Relaxed crystal structures

KSnS3 (P-1), relaxed in r2SCAN+rVV10:
{"group": "P-1", "cell": {"a": 6.612, "b": 6.277, "c": 7.834, "alpha": 92.1, "beta": 116.94, "gamma": 110.91}, "sites": [["K", "2i", 0.2451, 0.1786, 0.3623], ["Sn", "2i", 0.2262, 0.5322, 0.923], ["S", "2i", 0.1698, 0.6376, 0.6034], ["S", "2i", 0.2475, 0.6823, 0.225], ["S", "2i", 0.3138, 0.1889, 0.9466]]}

Sr2SnS4 (Ama2), relaxed in r2SCAN+rVV10:
{"group": "Ama2", "cell": {"a": 9.985, "b": 10.315, "c": 7.267}, "sites": [["Sr", "4a", 0, 0, 0], ["Sr", "4b", 0.25, 0.3087, 0.0395], ["Sn", "4b", 0.25, 0.2229, 0.5275], ["S", "8c", 0.0547, 0.226, 0.3352], ["S", "4b", 0.25, 0.0606, 0.7621], ["S", "4b", 0.25, 0.43, 0.6857]]}

SrHgSnS4 (Ama2), relaxed in r2SCAN+rVV10:
{"group": "Ama2", "cell": {"a": 10.424, "b": 10.499, "c": 6.605}, "sites": [["Sr", "4a", 0, 0, 0], ["Hg", "4b", 0.25, 0.3274, 0.0437], ["Sn", "4b", 0.25, 0.2132, 0.5115], ["S", "8c", 0.0718, 0.2346, 0.2812], ["S", "4b", 0.25, 0.0547, 0.7637], ["S", "4b", 0.25, 0.4134, 0.7012]]}

BaSrSnS4 (Ama2), relaxed in r2SCAN+rVV10:
{"group": "Ama2", "cell": {"a": 10.457, "b": 10.593, "c": 7.277}, "sites": [["Ba", "4a", 0, 0, 0], ["Sr", "4b", 0.25, 0.3095, 0.0388], ["Sn", "4b", 0.25, 0.2187, 0.5188], ["S", "8c", 0.0635, 0.2216, 0.3252], ["S", "4b", 0.25, 0.0605, 0.7526], ["S", "4b", 0.25, 0.4175, 0.6825]]}

SrCaSnS4 (Ama2), relaxed in r2SCAN+rVV10:
{"group": "Ama2", "cell": {"a": 10.167, "b": 10.233, "c": 6.961}, "sites": [["Sr", "4a", 0, 0, 0], ["Ca", "4b", 0.25, 0.3095, 0.0361], ["Sn", "4b", 0.25, 0.2197, 0.5142], ["S", "8c", 0.0613, 0.2291, 0.3074], ["S", "4b", 0.25, 0.0564, 0.757], ["S", "4b", 0.25, 0.4245, 0.6886]]}

BaSnS2 (P21/c), relaxed in r2SCAN+rVV10:
{"group": "P2_1/c", "cell": {"a": 6.255, "b": 11.879, "c": 6.121, "beta": 99.35}, "sites": [["Ba", "4e", 0.2583, 0.1155, 1.0409], ["Sn", "4e", 0.7598, 0.1288, 0.5662], ["S", "4e", 0.7742, 0.1447, 0.1488], ["S", "4e", 0.3554, 0.1281, 0.5553]]}

BaSnSiS4 (P21), relaxed in r2SCAN+rVV10:
{"group": "P2_1", "cell": {"a": 6.307, "b": 6.747, "c": 8.849, "beta": 110.38}, "sites": [["Ba", "2a", 0.6831, 0.25, 0.9068], ["Sn", "2a", 0.7792, 0.3324, 0.4497], ["Si", "2a", 0.1855, 0.24, 0.2846], ["S", "2a", 0.3713, 0.2055, 0.5382], ["S", "2a", 0.4285, 0.2648, 0.167], ["S", "2a", -0.0206, 0.9902, 0.2103], ["S", "2a", -0.0187, 0.4955, 0.2337]]}

BaSrSnS4 (P21/m), relaxed in r2SCAN+rVV10:
{"group": "P2_1/m", "cell": {"a": 7.013, "b": 6.894, "c": 8.535, "beta": 107.71}, "sites": [["Ba", "2e", 0.7422, 0.25, 0.9375], ["Sr", "2e", 0.7751, 0.25, 0.4431], ["Sn", "2e", 0.2321, 0.25, 0.3127], ["S", "2e", 0.4325, 0.25, 0.5913], ["S", "2e", 0.424, 0.25, 0.126], ["S", "4f", 0.9979, 0.9887, 0.256]]}

SrMgSnS4 (Ama2), relaxed in r2SCAN+rVV10:
{"group": "Ama2", "cell": {"a": 10.406, "b": 10.437, "c": 6.51}, "sites": [["Sr", "4a", 0, 0, 0], ["Mg", "4b", 0.25, 0.3401, 0.0579], ["Sn", "4b", 0.25, 0.2181, 0.5024], ["S", "8c", 0.0744, 0.2421, 0.2641], ["S", "4b", 0.25, 0.0509, 0.746], ["S", "4b", 0.25, 0.4123, 0.7069]]}

BaMgSnS4 (Ama2), relaxed in r2SCAN+rVV10:
{"group": "Ama2", "cell": {"a": 10.841, "b": 10.762, "c": 6.569}, "sites": [["Ba", "4a", 0, 0, 0], ["Mg", "4b", 0.25, 0.3406, 0.0621], ["Sn", "4b", 0.25, 0.2172, 0.5016], ["S", "8c", 0.0819, 0.2426, 0.2646], ["S", "4b", 0.25, 0.0492, 0.733], ["S", "4b", 0.25, 0.4024, 0.7108]]}

BaMgSnS4 (I-4), relaxed in r2SCAN+rVV10:
{"group": "I-4", "cell": {"a": 6.895, "c": 8.115}, "sites": [["Ba", "2a", 0, 0, 0], ["Sn", "2b", 0, 0, 0.5], ["Mg", "2c", 0, 0.5, 0.25], ["S", "8g", 0.1896, 0.2134, 0.3312]]}

Ba2SnOS3 (Ama2), relaxed in r2SCAN+rVV10:
{"group": "Ama2", "cell": {"a": 9.665, "b": 10.649, "c": 7.299}, "sites": [["Ba", "4a", 0, 0, 0.04], ["Ba", "4b", 0.25, 0.343, 0.0032], ["Sn", "4b", 0.25, 0.2262, 0.5352], ["S", "8c", 0.0549, 0.2187, 0.3361], ["S", "4b", 0.25, 0.0713, 0.7735], ["O", "4b", 0.25, 0.3925, 0.6546]]}

Ba2SnOS3 (P21/m), relaxed in r2SCAN+rVV10:
{"group": "P2_1/m", "cell": {"a": 7.083, "b": 7.29, "c": 8.273, "beta": 113.22}, "sites": [["Ba", "2e", 0.1914, 0.25, 0.3873], ["Ba", "2e", 0.2878, 0.25, 0.9412], ["Sn", "2e", 0.7496, 0.25, 0.8149], ["O", "2e", 0.976, 0.25, 0.049], ["S", "2e", 0.9033, 0.25, 0.6028], ["S", "4f", 0.4915, 0.5019, 0.2584]]}

Ba2SnOS3 (Ama2), relaxed in r2SCAN+rVV10:
{"group": "Ama2", "cell": {"a": 9.873, "b": 10.201, "c": 7.309}, "sites": [["Ba", "4a", 0, 0, 0.95], ["Ba", "4b", 0.25, 0.3334, 0.0543], ["Sn", "4b", 0.25, 0.2004, 0.5404], ["S", "8c", 0.0517, 0.1947, 0.3479], ["O", "4b", 0.25, 0.0585, 0.7254], ["S", "4b", 0.25, 0.4178, 0.663]]}
